Relaxed point defects in Na8Mg9Al6SiP16 (P1)

Each is one defect in a periodic cell, named by the atoms that it adds and removes. Nearby atoms may have rearranged, and its site needn't be the most stable one. Unless it was free, the lattice is the bulk crystal's, which may come from another functional.

One P vacancy (Al12Mg18Na16P31Si2, charge +3), relaxed in r2SCAN:
79
Lattice="-0.0129 8.2454 7.1145 0.0211 8.2706 -7.1305 -14.1429 -0.0075 0.0073" pbc="T T T"
P -2.723 7.264 -5.26
P -9.938 7.112 -5.182
P -6.564 9.212 -5.155
P -13.625 9.238 -5.126
Mg -11.178 9.19 -4.594
Al -7.65 7.141 -4.498
Al -0.494 7.222 -4.456
Mg -4.233 9.002 -4.488
Al -11.149 5.203 -4.419
Si -10.088 11.322 -2.777
Mg -6.404 5.084 -2.663
Al -13.537 9.326 -2.668
Al -6.624 9.329 -2.704
Mg -13.532 5.098 -2.567
Mg -2.854 7.19 -2.594
Mg -9.984 7.271 -2.556
Mg -13.449 13.378 -2.593
Mg -6.618 13.366 -2.511
Al -2.988 11.291 -2.179
P -0.778 2.984 -1.967
P -3.929 4.941 -1.951
P -11.105 5.067 -1.957
P -7.524 7.284 -2.03
P -0.43 7.344 -1.985
P -4.26 9.386 -1.972
P -11.234 9.482 -1.958
P -7.904 11.233 -1.966
P -0.696 11.274 -1.959
P -11.016 13.211 -1.956
P -4.07 13.333 -2.031
P -7.76 3.024 -1.941
Na -1.613 0.881 -0.065
Na -5.506 3.132 -0.12
Na -8.823 5.209 -0.052
Na -1.639 5.287 -0.126
Na -8.88 0.993 -0.008
Na -12.355 3.089 0.027
Na -12.322 7.193 0.021
Na -5.36 7.211 -0.026
Na -8.888 9.278 0.049
Na -12.282 11.393 0.046
Na -1.584 13.531 0.045
Na -12.276 15.461 -0.002
Na -5.378 15.514 0
Na -1.679 9.174 0.076
Na -5.481 11.325 0.126
Na -8.904 13.371 0.074
P -6.508 13.506 1.825
P -13.641 5.223 1.871
P -6.419 5.252 1.931
P -2.871 7.071 1.928
P -9.848 7.212 1.872
P -13.445 13.529 1.937
P -10.077 3.057 2.046
P -13.639 9.124 1.99
P -6.551 9.243 1.958
P -2.953 11.319 2.007
P -10.174 11.427 2.02
Mg -7.679 3.119 2.538
Mg -11.182 5.217 2.536
Mg -4.142 9.206 2.522
Mg -7.749 11.421 2.538
Mg -0.525 11.37 2.501
Mg -4.1 13.477 2.498
Mg -0.461 3.134 2.635
Mg -11.195 9.213 2.564
Al -0.563 7.145 2.688
Al -7.641 7.275 2.65
Al -4.339 5.571 2.812
Si -2.959 11.317 4.334
Al -13.587 9.3 4.429
Al -6.507 9.403 4.405
Mg -9.993 7.224 4.513
Al -10.084 11.287 4.459
Mg -2.87 7.33 4.629
P -0.448 7.277 5.135
P -7.528 7.376 5.1
P -11.322 9.358 5.208
P -4.148 9.5 5.153

One P vacancy (Al12Mg18Na16P31Si2, charge -3), relaxed in r2SCAN:
79
Lattice="-0.0129 8.2454 7.1145 0.0211 8.2706 -7.1305 -14.1429 -0.0075 0.0073" pbc="T T T"
P -2.74 7.284 -5.342
P -9.948 7.118 -5.153
P -6.476 9.094 -5.073
P -13.604 9.28 -5.138
Mg -4.04 9.332 -4.659
Mg -4.056 5.316 -4.559
Mg -11.181 9.228 -4.557
Al -0.575 7.295 -4.476
Mg -7.562 11.247 -4.475
Al -11.195 5.226 -4.407
Al -7.63 7.143 -4.398
Al -13.553 9.43 -2.684
Al -3.005 11.016 -2.716
Si -10.048 11.394 -2.698
Al -10.067 3.056 -2.633
Mg -6.385 5.099 -2.611
Mg -13.618 5.169 -2.551
Mg -13.502 13.392 -2.632
Mg -10.018 7.281 -2.528
Mg -3.114 7.593 -2.546
Mg -6.478 13.289 -2.526
Al -6.15 9.18 -2.418
P -0.776 3.002 -2.002
P -3.912 5.083 -2
P -7.618 7.201 -1.972
P -0.5 7.428 -2.028
P -0.641 11.328 -1.964
P -4.012 13.185 -2.02
P -7.748 2.976 -1.926
P -11.16 5.062 -1.939
P -11.242 9.505 -1.948
P -7.883 11.176 -1.938
P -11.084 13.3 -1.932
Na -1.748 13.429 -0.056
Na -1.803 1.08 -0.015
Na -5.28 3.145 -0.049
Na -8.748 5.166 0.003
Na -1.816 5.226 -0.029
Na -5.296 7.122 -0.03
Na -12.4 7.232 0.007
Na -8.772 9.212 -0.024
Na -1.704 9.298 -0.001
Na -5.343 11.282 -0.034
Na -12.383 11.437 -0.009
Na -8.844 13.368 0.02
Na -12.371 15.499 0.007
Na -5.293 15.461 0.025
Na -8.767 0.972 0.076
Na -12.417 3.092 0.069
P -3.05 3.235 1.764
P -13.59 5.274 1.86
P -9.83 7.23 1.897
P -6.514 13.479 1.874
P -6.398 5.203 1.972
P -2.905 7.092 1.956
P -13.646 9.172 1.976
P -6.55 9.2 1.989
P -3.004 11.334 2.002
P -10.177 11.452 2.041
P -13.482 13.559 1.952
P -10.03 3.08 2.081
Mg -0.694 3.195 2.537
Mg -7.715 11.39 2.548
Mg -0.586 11.402 2.512
Mg -11.18 5.233 2.559
Al -0.623 7.168 2.639
Mg -11.204 9.229 2.557
Mg -4.117 9.181 2.557
Al -4.085 5.119 2.674
Al -7.587 7.176 2.661
Al -13.632 9.321 4.421
Al -6.498 9.323 4.438
Si -3.04 11.33 4.375
Mg -9.986 7.242 4.529
Mg -2.992 7.195 4.592
P -7.535 7.306 5.129
P -0.513 7.32 5.097
P -11.328 9.373 5.203
P -4.181 9.391 5.152

One P vacancy (Al12Mg18Na16P31Si2, charge -2, atomic moments summing to 0.3 μB), relaxed in r2SCAN:
79
Lattice="-0.0129 8.2454 7.1145 0.0211 8.2706 -7.1305 -14.1429 -0.0075 0.0073" pbc="T T T"
P -2.755 7.287 -5.275
P -9.945 7.111 -5.157
P -6.527 9.116 -5.101
P -13.596 9.278 -5.138
Mg -11.171 9.216 -4.568
Mg -4.107 9.311 -4.585
Al -0.546 7.291 -4.475
Al -11.191 5.221 -4.411
Al -7.633 7.143 -4.416
Al -13.531 9.429 -2.684
Al -2.935 11 -2.686
Si -10.076 11.396 -2.73
Mg -6.391 5.078 -2.617
Mg -13.606 5.154 -2.554
Mg -2.971 7.525 -2.573
Mg -13.492 13.4 -2.635
Mg -9.995 7.273 -2.533
Al -6.35 9.302 -2.467
Mg -6.47 13.305 -2.532
P -0.791 3.001 -2
P -3.906 5.023 -1.994
P -7.584 7.21 -1.982
P -0.448 7.414 -2.02
P -11.221 9.507 -1.954
P -7.926 11.224 -1.953
P -4.006 13.159 -2.006
P -7.761 2.985 -1.926
P -11.154 5.063 -1.944
P -0.598 11.329 -1.945
P -11.068 13.297 -1.943
Na -1.731 13.443 -0.059
Na -1.809 1.068 0.019
Na -5.28 3.138 -0.015
Na -8.754 5.183 0.004
Na -1.81 5.19 -0.003
Na -12.387 7.23 0.01
Na -5.315 7.162 -0.032
Na -8.8 9.241 -0.006
Na -1.679 9.293 -0.013
Na -5.359 11.275 -0.04
Na -12.366 11.433 -0.014
Na -8.854 13.374 0.03
Na -12.368 15.494 0.002
Na -5.313 15.47 0.05
Na -8.786 0.976 0.059
Na -12.404 3.096 0.075
P -3.059 3.19 1.855
P -13.596 5.273 1.859
P -9.826 7.238 1.892
P -6.513 13.479 1.87
P -13.479 13.556 1.946
P -6.392 5.214 1.966
P -2.915 7.079 1.956
P -13.653 9.161 1.982
P -6.55 9.213 1.977
P -2.991 11.323 2.005
P -10.183 11.446 2.035
P -10.054 3.086 2.062
Mg -11.184 5.248 2.547
Mg -4.123 9.177 2.543
Mg -7.729 11.395 2.544
Mg -0.569 11.398 2.5
Mg -4.075 13.531 2.544
Mg -7.618 3.024 2.612
Mg -0.671 3.191 2.551
Al -0.632 7.16 2.639
Mg -11.211 9.224 2.559
Al -4.088 5.106 2.69
Al -7.582 7.188 2.653
Si -3.02 11.32 4.35
Al -13.638 9.306 4.422
Al -6.505 9.352 4.427
Mg -9.97 7.245 4.522
Al -10.089 11.297 4.476
Mg -2.996 7.185 4.589
P -7.51 7.322 5.122
P -0.525 7.313 5.105
P -4.176 9.434 5.144
P -11.339 9.366 5.205

One Mg vacancy (Al12Mg17Na16P32Si2, charge -1, atomic moments summing to 0.5 μB), relaxed in r2SCAN:
79
Lattice="-0.0129 8.2454 7.1145 0.0211 8.2706 -7.1305 -14.1429 -0.0075 0.0073" pbc="T T T"
P -2.751 7.252 -5.253
P -9.937 7.09 -5.166
P -6.573 9.16 -5.159
P -13.611 9.267 -5.131
Mg -11.183 9.188 -4.609
Mg -4.131 9.243 -4.58
Al -7.647 7.142 -4.491
Al -0.513 7.259 -4.495
Al -11.167 5.187 -4.427
Al -6.536 9.307 -2.709
Al -13.568 9.395 -2.694
Si -10.07 11.297 -2.74
Al -2.994 11.312 -2.653
Al -10.117 3.049 -2.602
Mg -13.572 5.137 -2.559
Mg -6.411 5.067 -2.629
Mg -2.901 7.251 -2.622
Mg -13.442 13.329 -2.597
Mg -6.514 13.426 -2.57
Mg -9.973 7.274 -2.529
P -0.801 3.016 -1.97
P -3.946 4.97 -1.967
P -11.128 5.108 -1.961
P -7.515 7.277 -2.021
P -0.452 7.377 -2.009
P -11.233 9.446 -1.971
P -7.845 11.233 -1.986
P -4.05 13.327 -1.962
P -7.774 3.019 -1.912
P -4.248 9.38 -1.929
P -0.689 11.273 -1.911
P -10.987 13.146 -1.917
Na -12.153 15.426 -0.151
Na -8.938 0.86 -0.128
Na -8.846 13.511 -0.063
Na -1.759 1.039 0.034
Na -5.315 3.147 0.018
Na -8.77 5.153 -0.03
Na -5.322 7.244 0.033
Na -1.739 9.229 0.042
Na -8.874 9.353 0.037
Na -5.365 11.334 0.048
Na -1.674 13.479 -0.026
Na -5.353 15.476 -0.039
Na -12.369 3.173 0.114
Na -1.773 5.155 0.055
Na -12.332 7.216 0.053
Na -12.329 11.303 0.054
P -9.829 7.215 1.656
P -6.523 13.485 1.85
P -13.552 5.252 1.925
P -6.412 5.283 1.949
P -13.456 13.535 1.929
P -3.103 3.191 2.031
P -2.887 7.101 1.962
P -13.592 9.135 2.04
P -6.577 9.241 1.995
P -2.964 11.313 2.039
P -10.078 3.077 2.083
P -10.205 11.387 2.063
Mg -7.647 3.117 2.508
Mg -4.153 9.188 2.548
Mg -0.526 11.362 2.51
Mg -4.096 13.484 2.505
Mg -0.66 3.181 2.568
Mg -7.769 11.406 2.555
Al -4.14 5.205 2.703
Mg -11.082 5.332 2.667
Al -7.732 7.243 2.684
Al -0.578 7.151 2.676
Mg -11.11 9.056 2.757
Al -6.518 9.358 4.445
Si -2.986 11.327 4.354
Al -13.594 9.323 4.478
Mg -2.922 7.27 4.589
P -0.468 7.285 5.143
P -7.572 7.368 5.083
P -4.156 9.498 5.161
P -11.376 9.448 5.3

One Al vacancy (Al11Mg18Na16P32Si2, charge -3), relaxed in r2SCAN:
79
Lattice="-0.0129 8.2454 7.1145 0.0211 8.2706 -7.1305 -14.1429 -0.0075 0.0073" pbc="T T T"
P -6.552 9.101 -5.505
P -9.927 7.132 -5.151
P -2.773 7.295 -5.173
P -13.582 9.278 -5.116
Al -0.533 7.286 -4.457
Mg -11.137 9.23 -4.532
Al -11.17 5.256 -4.417
Al -7.53 7.279 -4.395
Mg -7.506 11.078 -4.375
Mg -4.4 9.223 -4.304
Al -13.503 9.427 -2.661
Si -10.014 11.442 -2.686
Mg -13.574 5.131 -2.553
Mg -6.477 5.084 -2.624
Al -2.945 11.224 -2.567
Mg -13.493 13.387 -2.638
Mg -6.543 13.351 -2.558
Mg -9.895 7.242 -2.531
Mg -2.855 7.294 -2.545
P -7.79 2.981 -1.963
P -0.788 2.989 -1.985
P -7.518 7.219 -1.998
P -0.372 7.388 -1.997
P -4.043 13.309 -1.956
P -3.944 4.938 -1.948
P -11.144 5.06 -1.947
P -11.192 9.527 -1.934
P -0.608 11.325 -1.905
P -7.952 11.37 -1.877
P -11.084 13.324 -1.95
P -4.06 9.362 -1.77
Na -8.649 9.196 -0.154
Na -5.359 7.306 -0.112
Na -5.457 11.251 -0.093
Na -8.831 0.988 -0.004
Na -8.673 5.184 -0.025
Na -12.326 7.21 0.001
Na -1.761 9.257 -0.033
Na -12.343 11.442 -0.016
Na -8.825 13.454 0.023
Na -1.74 13.511 0.01
Na -5.311 15.421 0.005
Na -12.303 15.494 0.012
Na -1.907 1.08 0.124
Na -5.375 3.025 0.072
Na -12.356 3.085 0.1
Na -1.843 5.074 0.074
P -13.605 5.239 1.859
P -2.906 7.064 1.94
P -9.833 7.241 1.856
P -6.516 13.498 1.868
P -13.472 13.556 1.944
P -6.397 5.191 1.969
P -13.651 9.145 1.981
P -6.56 9.224 1.971
P -2.972 11.336 2.029
P -10.198 11.47 2.013
P -9.996 3.094 2.121
P -3.123 3.11 2.099
Mg -11.169 5.234 2.539
Mg -11.195 9.238 2.517
Mg -4.132 9.189 2.473
Mg -7.74 11.418 2.507
Mg -0.549 11.39 2.491
Mg -4.116 13.508 2.543
Mg -0.684 3.159 2.593
Al -0.623 7.142 2.626
Al -7.582 7.181 2.625
Al -4.13 5.139 2.715
Si -2.998 11.32 4.335
Al -13.629 9.293 4.418
Al -6.528 9.378 4.403
Al -10.092 11.31 4.443
Mg -9.974 7.253 4.484
Mg -2.969 7.249 4.551
P -0.514 7.303 5.107
P -7.527 7.353 5.071
P -4.168 9.48 5.106
P -11.342 9.376 5.18

One Al vacancy (Al11Mg18Na16P32Si2, charge -2, atomic moments summing to 0.5 μB), loosely relaxed in r2SCAN:
79
Lattice="-0.0129 8.2454 7.1145 0.0211 8.2706 -7.1305 -14.1429 -0.0075 0.0073" pbc="T T T"
P -6.552 9.099 -5.488
P -9.926 7.153 -5.157
P -2.757 7.281 -5.191
P -13.593 9.279 -5.123
Mg -11.156 9.264 -4.553
Al -7.547 7.238 -4.498
Al -0.521 7.28 -4.46
Al -11.153 5.265 -4.419
Mg -7.515 11.094 -4.378
Mg -4.364 9.184 -4.343
Mg -6.386 5.069 -2.664
Al -13.524 9.424 -2.67
Si -10.024 11.455 -2.691
Mg -2.841 7.254 -2.565
Mg -9.928 7.352 -2.562
Al -3 11.221 -2.583
Mg -13.516 13.37 -2.635
Mg -13.541 5.141 -2.544
Mg -6.562 13.358 -2.545
P -7.474 7.261 -2.054
P -7.77 3.028 -1.959
P -0.77 2.997 -1.978
P -3.915 4.932 -1.953
P -0.372 7.383 -1.996
P -11.077 5.114 -1.949
P -11.209 9.555 -1.938
P -7.959 11.347 -1.879
P -0.658 11.301 -1.905
P -11.1 13.326 -1.948
P -4.064 13.297 -1.949
P -4.095 9.296 -1.775
Na -8.71 9.245 -0.079
Na -5.457 11.238 -0.082
Na -8.832 1.012 -0.01
Na -12.338 7.22 0.021
Na -5.301 7.223 -0.033
Na -1.753 9.234 -0.013
Na -12.353 11.442 0.001
Na -8.849 13.431 0.013
Na -1.727 13.497 0
Na -5.3 15.431 -0.018
Na -12.326 15.5 0.005
Na -1.895 1.071 0.106
Na -5.361 3.042 0.069
Na -12.363 3.091 0.104
Na -8.708 5.12 0.059
Na -1.834 5.078 0.08
P -6.5 13.48 1.849
P -13.618 5.227 1.864
P -2.91 7.055 1.95
P -9.84 7.246 1.857
P -6.411 5.198 1.976
P -13.651 9.142 1.986
P -6.557 9.226 1.974
P -2.959 11.319 2.027
P -10.191 11.475 2.016
P -13.455 13.555 1.953
P -9.997 3.113 2.116
P -3.148 3.101 2.098
Mg -11.188 5.245 2.547
Mg -11.2 9.247 2.527
Mg -4.128 9.181 2.484
Mg -7.739 11.415 2.505
Mg -0.536 11.391 2.499
Mg -4.083 13.493 2.513
Mg -0.708 3.151 2.589
Al -0.621 7.138 2.634
Al -7.594 7.191 2.636
Al -4.143 5.138 2.721
Si -2.977 11.308 4.332
Al -13.629 9.293 4.422
Al -6.517 9.391 4.408
Al -10.079 11.328 4.445
Mg -9.985 7.265 4.493
Mg -2.967 7.24 4.559
P -0.512 7.298 5.112
P -7.535 7.372 5.08
P -4.162 9.479 5.114
P -11.337 9.399 5.187

One Si vacancy (Al12Mg18Na16P32Si, charge -4), relaxed in r2SCAN:
79
Lattice="-0.0129 8.2454 7.1145 0.0211 8.2706 -7.1305 -14.1429 -0.0075 0.0073" pbc="T T T"
P -2.762 7.239 -5.26
P -9.941 7.211 -5.121
P -13.555 9.235 -5.056
P -6.561 9.218 -5.07
Al -11.147 5.274 -4.45
Al -7.657 7.204 -4.451
Al -0.52 7.262 -4.455
Mg -4.126 9.236 -4.528
Mg -11.035 9.535 -4.331
Mg -7.952 11.354 -4.348
Mg -6.454 5.094 -2.652
Mg -13.562 5.118 -2.585
Mg -2.923 7.184 -2.624
Al -13.513 9.267 -2.578
Al -6.456 9.388 -2.598
Al -2.926 11.287 -2.618
Mg -13.409 13.424 -2.56
Mg -10.036 7.306 -2.512
Mg -6.456 13.325 -2.512
P -7.769 3.011 -2.002
P -0.794 2.985 -2.008
P -3.983 4.92 -1.966
P -11.126 5.067 -2.009
P -7.513 7.297 -1.99
P -0.538 7.272 -1.985
P -3.976 13.335 -1.957
P -4.13 9.319 -1.897
P -0.651 11.255 -1.884
P -11.355 9.27 -1.794
P -7.604 11.236 -1.828
P -11.101 13.481 -1.822
Na -12.147 11.448 -0.193
Na -8.969 9.38 -0.11
Na -8.919 13.325 -0.079
Na -1.636 13.501 -0.055
Na -8.884 1.025 0.021
Na -8.835 5.152 0.012
Na -12.293 7.138 0.023
Na -5.345 7.185 0.027
Na -1.745 9.194 -0.029
Na -5.379 11.33 -0.029
Na -12.222 15.511 -0.016
Na -5.363 15.515 0.039
Na -1.714 1.038 0.079
Na -12.37 3.093 0.051
Na -5.47 3.093 0.126
Na -1.746 5.116 0.056
P -10.041 3.09 1.506
P -6.536 13.525 1.847
P -13.555 5.218 1.929
P -2.912 7.072 1.939
P -9.84 7.197 1.908
P -6.561 9.229 1.949
P -13.467 13.545 1.932
P -6.418 5.228 1.999
P -13.675 9.115 1.962
P -2.97 11.313 2.034
P -10.188 11.464 2.001
P -3.069 3.167 2.054
Mg -0.517 11.373 2.445
Mg -11.21 9.212 2.503
Mg -4.15 9.18 2.501
Mg -7.748 11.412 2.481
Mg -4.126 13.473 2.492
Mg -0.6 3.137 2.634
Al -7.627 7.208 2.65
Al -4.141 5.167 2.714
Al -0.601 7.099 2.651
Mg -11.003 4.979 2.762
Si -2.993 11.307 4.342
Al -13.632 9.278 4.383
Al -6.533 9.382 4.381
Al -10.116 11.308 4.44
Mg -10.065 7.256 4.532
Mg -2.957 7.282 4.558
P -0.549 7.327 5.118
P -7.519 7.368 5.111
P -11.371 9.417 5.132
P -4.189 9.491 5.134

One Si vacancy (Al12Mg18Na16P32Si, charge -3, atomic moments summing to 0.4 μB), relaxed in r2SCAN:
79
Lattice="-0.0129 8.2454 7.1145 0.0211 8.2706 -7.1305 -14.1429 -0.0075 0.0073" pbc="T T T"
P -2.769 7.24 -5.262
P -9.952 7.21 -5.12
P -13.556 9.224 -5.064
P -6.582 9.231 -5.064
Al -0.531 7.253 -4.459
Mg -4.144 9.235 -4.528
Al -11.152 5.268 -4.438
Al -7.661 7.21 -4.444
Mg -11.049 9.53 -4.334
Mg -7.937 11.385 -4.348
Mg -13.566 5.107 -2.582
Mg -6.45 5.101 -2.642
Mg -2.934 7.192 -2.625
Al -13.518 9.255 -2.586
Al -6.49 9.398 -2.597
Al -2.944 11.283 -2.626
Mg -13.477 13.319 -2.622
Mg -10.047 7.312 -2.499
Mg -6.433 13.333 -2.51
P -7.763 3.01 -1.989
P -0.787 2.968 -2.006
P -3.976 4.92 -1.962
P -11.127 5.053 -2.001
P -7.528 7.305 -1.982
P -0.541 7.266 -1.992
P -3.962 13.337 -1.954
P -4.159 9.328 -1.898
P -0.664 11.223 -1.894
P -11.109 13.465 -1.861
P -11.356 9.316 -1.799
P -7.631 11.275 -1.82
Na -8.956 9.385 -0.104
Na -12.221 11.417 -0.119
Na -8.867 1.042 0.041
Na -12.383 3.071 0.033
Na -8.811 5.147 -0.003
Na -1.77 5.11 0.046
Na -12.326 7.168 -0.006
Na -5.334 7.189 0.024
Na -1.762 9.188 -0.023
Na -5.378 11.342 -0.021
Na -8.871 13.36 -0.027
Na -1.649 13.476 -0.039
Na -5.344 15.515 0.049
Na -1.726 1.034 0.081
Na -5.453 3.095 0.118
Na -12.251 15.589 0.07
P -10.063 3.124 1.548
P -13.575 5.201 1.903
P -2.897 7.073 1.947
P -9.818 7.222 1.888
P -13.466 13.536 1.925
P -6.535 13.534 1.861
P -3.083 3.162 2.048
P -6.406 5.229 1.995
P -13.666 9.111 1.963
P -6.551 9.235 1.955
P -2.97 11.311 2.037
P -10.183 11.465 2.007
Mg -11.205 9.218 2.495
Mg -4.139 9.175 2.509
Mg -7.739 11.416 2.491
Mg -0.524 11.365 2.453
Mg -4.124 13.472 2.499
Mg -0.627 3.1 2.605
Mg -11.071 5.089 2.623
Al -0.59 7.097 2.641
Al -7.591 7.208 2.641
Al -4.128 5.17 2.717
Si -2.994 11.301 4.345
Al -13.618 9.266 4.383
Al -6.516 9.388 4.386
Al -10.101 11.295 4.447
Mg -9.968 7.277 4.487
Mg -2.918 7.268 4.568
P -0.476 7.279 5.12
P -7.491 7.365 5.116
P -11.351 9.37 5.139
P -4.168 9.474 5.143

One interstitial P atom (Al12Mg18Na16P33Si2, charge +1), relaxed in r2SCAN:
81
Lattice="-0.0129 8.2454 7.1145 0.0211 8.2706 -7.1305 -14.1429 -0.0075 0.0073" pbc="T T T"
P -9.914 7.1 -5.154
P -2.745 7.317 -5.232
P -13.61 9.281 -5.15
P -6.597 9.139 -5.107
Mg -11.195 9.17 -4.576
Mg -4.164 9.299 -4.601
Al -0.502 7.279 -4.492
Al -11.132 5.217 -4.417
Al -7.644 7.112 -4.435
Si -10.076 11.305 -2.772
Mg -2.869 7.446 -2.663
Al -6.563 9.273 -2.684
Al -13.57 9.417 -2.702
Mg -6.406 5.002 -2.614
Mg -13.52 5.178 -2.602
Al -3.012 11.35 -2.65
Mg -13.51 13.342 -2.641
Mg -6.532 13.333 -2.559
Mg -9.961 7.27 -2.523
P -0.664 3.022 -2.07
P -3.778 5 -1.969
P -7.5 7.224 -1.972
P -0.448 7.382 -2.017
P -11.235 9.471 -1.965
P -7.887 11.203 -1.963
P -11.06 13.181 -1.976
P -7.843 2.961 -1.85
P -11.111 5.076 -1.948
P -4.279 9.434 -1.903
P -0.704 11.286 -1.936
P -4.082 13.361 -1.948
Na -12.28 11.399 -0.051
Na -1.636 13.544 -0.067
Na -1.764 1.093 0.023
Na -8.79 5.18 -0.005
Na -12.358 7.178 0.015
Na -1.719 9.248 -0.025
Na -5.416 11.367 0.028
Na -8.896 13.361 0.04
Na -12.35 15.52 -0.021
Na -8.913 0.937 0.057
Na -12.388 3.102 0.063
Na -1.745 5.193 0.087
Na -5.323 7.329 0.09
Na -8.83 9.262 0.061
Na -5.523 15.38 0.062
Na -5.494 3.074 0.257
P -2.751 11.479 1.754
P -13.628 5.237 1.864
P -9.862 7.205 1.855
P -13.614 9.095 1.923
P -6.525 13.431 1.918
P -13.394 13.601 1.899
P -3.132 3.243 2.026
P -6.42 5.249 1.956
P -2.939 7.202 2.011
P -10.171 11.428 2.032
P -10.082 3.041 2.051
P -6.544 9.192 2.11
Mg -0.314 11.392 2.309
Mg -4.09 13.551 2.388
Mg -11.207 5.202 2.518
Mg -11.19 9.21 2.531
Mg -4.081 9.398 2.529
Mg -7.678 3.088 2.556
Mg -0.693 3.164 2.559
Al -0.625 7.141 2.636
Mg -7.746 11.343 2.621
Al -4.154 5.251 2.722
Al -7.665 7.166 2.677
Si -2.559 11.704 3.972
Al -13.594 9.26 4.341
Mg -10.093 7.185 4.488
Al -10.129 11.281 4.483
Mg -2.962 7.29 4.613
Al -6.7 9.224 4.558
P -4.564 11.084 4.585
P -0.499 7.305 5.101
P -7.706 7.207 5.153
P -11.363 9.346 5.191
P -4.505 9.206 5.599

One interstitial P atom (Al12Mg18Na16P33Si2, charge +3), relaxed in r2SCAN:
81
Lattice="-0.0129 8.2454 7.1145 0.0211 8.2706 -7.1305 -14.1429 -0.0075 0.0073" pbc="T T T"
P -2.74 7.255 -5.271
P -9.975 7.132 -5.172
P -6.584 9.246 -5.128
P -13.605 9.288 -5.145
Al -7.677 7.194 -4.56
Mg -11.195 9.234 -4.571
Mg -4.158 9.185 -4.554
Al -0.503 7.278 -4.487
Al -11.202 5.221 -4.394
Al -3.044 11.249 -2.758
Mg -6.391 5.082 -2.67
Al -6.549 9.289 -2.685
Al -13.609 9.431 -2.711
Si -10.054 11.319 -2.727
Mg -13.494 13.339 -2.657
Mg -13.576 5.154 -2.564
Mg -2.879 7.228 -2.65
Mg -10.008 7.283 -2.552
P -7.525 7.239 -2.079
P -7.748 3.044 -1.964
P -0.76 3.003 -1.978
P -3.958 4.964 -2.006
P -0.453 7.404 -2.021
P -11.266 9.508 -1.955
P -0.791 11.342 -1.963
P -11.037 13.208 -1.976
P -4.189 13.424 -2.013
P -11.131 5.065 -1.949
P -4.257 9.375 -1.946
P -7.876 11.202 -1.865
Mg -6.645 13.267 -1.056
Na -8.888 5.159 -0.08
Na -1.659 5.186 -0.092
Na -5.237 7.252 -0.091
Na -1.7 1.018 0.021
Na -12.413 3.089 0.038
Na -5.305 3.068 -0.029
Na -12.417 7.22 -0.01
Na -8.973 9.328 0.013
Na -1.707 9.271 -0.017
Na -12.429 11.377 0.027
Na -1.575 13.526 0.012
Na -12.364 15.515 0.01
Na -8.893 1.137 0.123
Na -5.089 15.81 0.103
Na -5.102 11.012 0.197
Na -9.328 13.308 0.202
P -6.529 13.541 1.603
P -13.576 5.229 1.836
P -9.892 7.209 1.827
P -3.093 3.095 1.943
P -2.785 7.112 1.89
P -13.462 13.552 1.937
P -13.625 9.166 1.976
P -6.539 9.302 1.977
P -2.955 11.284 2.047
P -10.212 11.432 2.037
P -9.965 3.067 2.101
P -6.303 5.393 2.096
Al -3.883 5.16 2.395
Al -7.72 7.374 2.432
Mg -4.081 13.475 2.432
Mg -0.655 3.181 2.51
Mg -11.19 5.164 2.516
Mg -0.524 11.395 2.509
Mg -7.772 11.466 2.462
Al -0.501 7.149 2.629
Mg -4.104 9.124 2.57
Mg -11.218 9.225 2.565
Mg -7.566 3.227 2.734
P -5.585 6.493 3.891
Si -2.947 11.334 4.343
Al -13.594 9.293 4.419
Al -6.433 9.497 4.407
Mg -10.018 7.159 4.466
Mg -2.864 7.309 4.547
Al -10.097 11.295 4.457
P -7.368 7.299 5.019
P -0.446 7.277 5.102
P -11.27 9.332 5.205
P -4.119 9.506 5.151

One interstitial P atom (Al12Mg18Na16P33Si2, charge -1), relaxed in r2SCAN:
81
Lattice="-0.0129 8.2454 7.1145 0.0211 8.2706 -7.1305 -14.1429 -0.0075 0.0073" pbc="T T T"
P -9.976 7.107 -5.164
P -2.73 7.296 -5.226
P -6.58 9.167 -5.1
P -13.607 9.276 -5.124
Mg -11.194 9.212 -4.565
Al -0.507 7.274 -4.46
Mg -4.128 9.249 -4.502
Al -11.182 5.203 -4.406
Al -7.69 7.169 -4.424
Al -6.559 9.342 -2.667
Al -13.555 9.436 -2.674
Si -10.017 11.333 -2.733
Mg -13.576 5.119 -2.554
Mg -2.844 7.325 -2.607
Al -3.067 11.445 -2.58
Mg -13.462 13.316 -2.605
Mg -6.389 5.146 -2.481
Mg -10.047 7.289 -2.537
Mg -6.307 13.437 -2.519
P -3.558 4.931 -2.228
P -0.681 2.9 -1.98
P -7.634 7.363 -2.005
P -0.391 7.399 -1.991
P -7.803 3.015 -1.89
P -11.129 5.058 -1.938
P -4.257 9.406 -1.906
P -11.224 9.514 -1.942
P -7.836 11.289 -1.933
P -0.69 11.286 -1.903
P -10.991 13.218 -1.932
P -4.022 13.299 -1.537
P -4.87 5.105 -0.532
Na -1.786 0.991 0.022
Na -8.653 5.233 0.02
Na -1.645 5.165 -0.025
Na -5.518 7.663 -0.011
Na -8.884 9.321 0.049
Na -1.764 9.263 0.019
Na -12.36 11.392 0.019
Na -1.64 13.486 0.021
Na -12.356 15.484 0.012
Na -8.852 0.991 0.051
Na -5.433 2.584 0.092
Na -12.4 3.076 0.089
Na -12.358 7.202 0.058
Na -5.361 11.368 0.115
Na -8.807 13.408 0.052
Na -5.286 15.427 0.07
Al -4.19 5.216 1.703
P -13.57 5.209 1.891
P -2.836 7.129 1.922
P -9.831 7.246 1.92
P -13.607 9.108 1.992
P -6.575 9.3 2.034
P -2.909 11.268 2.015
P -10.185 11.439 2.039
P -13.465 13.535 1.954
P -6.533 13.523 1.968
P -10.043 3.061 2.086
P -3.127 3.191 2.118
P -6.505 5.324 2.086
Mg -4.066 13.476 2.381
Mg -4.128 9.161 2.541
Mg -0.487 11.342 2.5
Mg -7.625 3.151 2.586
Mg -0.7 3.163 2.594
Mg -11.151 5.232 2.563
Mg -11.193 9.216 2.592
Mg -7.756 11.463 2.628
Al -0.576 7.116 2.657
Al -7.62 7.283 2.733
Si -2.845 11.149 4.299
Al -13.576 9.215 4.435
Mg -2.997 7.042 4.528
Al -6.518 9.412 4.46
Al -10.094 11.273 4.489
Mg -9.958 7.227 4.559
P -0.488 7.235 5.116
P -4.129 9.412 5.131
P -7.51 7.389 5.191
P -11.313 9.334 5.239
